Relaxed crystal structures

Tc2CoB2 (Immm), relaxed in r2SCAN:
{"group": "Immm", "cell": {"a": 3.066, "b": 4.473, "c": 7.079}, "sites": [["Tc", "4i", 0, 0, 0.3013], ["Co", "2b", 0, 0.5, 0.5], ["B", "4g", 0, 0.2953, 0]]}

CoCu2Al2 (I4/mmm), relaxed in r2SCAN:
{"group": "I4/mmm", "cell": {"a": 2.932, "c": 13.893}, "sites": [["Co", "2a", 0, 0, 0], ["Al", "4e", 0, 0, 0.4028], ["Cu", "4e", 0, 0, 0.1997]]}

CoZn2Al2 (I4/mmm), relaxed in r2SCAN:
{"group": "I4/mmm", "cell": {"a": 2.805, "c": 17.012}, "sites": [["Co", "2a", 0, 0, 0], ["Al", "4e", 0, 0, 0.4162], ["Zn", "4e", 0, 0, 0.1973]]}

CoCu2Be2 (I4/mmm), relaxed in r2SCAN:
{"group": "I4/mmm", "cell": {"a": 2.604, "c": 13.982}, "sites": [["Co", "2a", 0, 0, 0], ["Be", "4e", 0, 0, 0.4158], ["Cu", "4e", 0, 0, 0.187]]}

CoCu2Be2 (I4/mmm), relaxed in PBE:
{"group": "I4/mmm", "cell": {"a": 2.627, "c": 14.147}, "sites": [["Co", "2a", 0, 0, 0], ["Be", "4e", 0, 0, 0.4161], ["Cu", "4e", 0, 0, 0.1863]]}

CoBe2Zn2 (I4/mmm), relaxed in r2SCAN:
{"group": "I4/mmm", "cell": {"a": 2.75, "c": 13.963}, "sites": [["Co", "2a", 0, 0, 0], ["Be", "4e", 0, 0, 0.4225], ["Zn", "4e", 0, 0, 0.1859]]}

Li2CoBe2 (I4/mmm), relaxed in r2SCAN:
{"group": "I4/mmm", "cell": {"a": 2.665, "c": 16.049}, "sites": [["Co", "2a", 0, 0, 0], ["Be", "4e", 0, 0, 0.4315], ["Li", "4e", 0, 0, 0.1778]]}

CoCu2Be2 (P4/mmm), relaxed in r2SCAN:
{"group": "P4/mmm", "cell": {"a": 2.611, "c": 13.926}, "sites": [["Cu", "1a", 0, 0, 0], ["Be", "2h", 0.5, 0.5, 0.1045], ["Co", "2g", 0, 0, 0.1868], ["Be", "2h", 0.5, 0.5, 0.2722], ["Cu", "2g", 0, 0, 0.3751], ["Cu", "1d", 0.5, 0.5, 0.5]]}
